Relaxed structures from a DFT study of gaseous MoF2Cl; name: chlorodifluoromolybdenum

They can include metastable forms and fragments. An ion may have rearranged or come apart. Learned potentials proposed many of the starting structures.

The neutral form of MoF2Cl (1 Cl, 2 F and 1 Mo atoms, quartet), relaxed in ωB97X-D3(BJ):
4
pbc="F F F"
Mo -0.074 -0.075 -0.025
F 0.362 -1.872 0.076
F -1.739 0.475 -0.617
Cl 1.451 1.471 0.565

The cation of MoF2Cl (1 Cl, 2 F and 1 Mo atoms, charge +1, triplet), relaxed in ωB97X-D3(BJ):
4
pbc="F F F"
Mo -0.14 -0.15 -0.058
F 0.545 -1.776 0.094
F -1.678 0.555 -0.578
Cl 1.273 1.371 0.542

The anion of MoF2Cl (1 Cl, 2 F and 1 Mo atoms, charge -1, quintet), relaxed in ωB97X-D3(BJ):
4
pbc="F F F"
Mo 0.066 0.072 0.03
F 0.041 -1.904 -0.054
F -1.79 0.097 -0.656
Cl 1.684 1.734 0.681
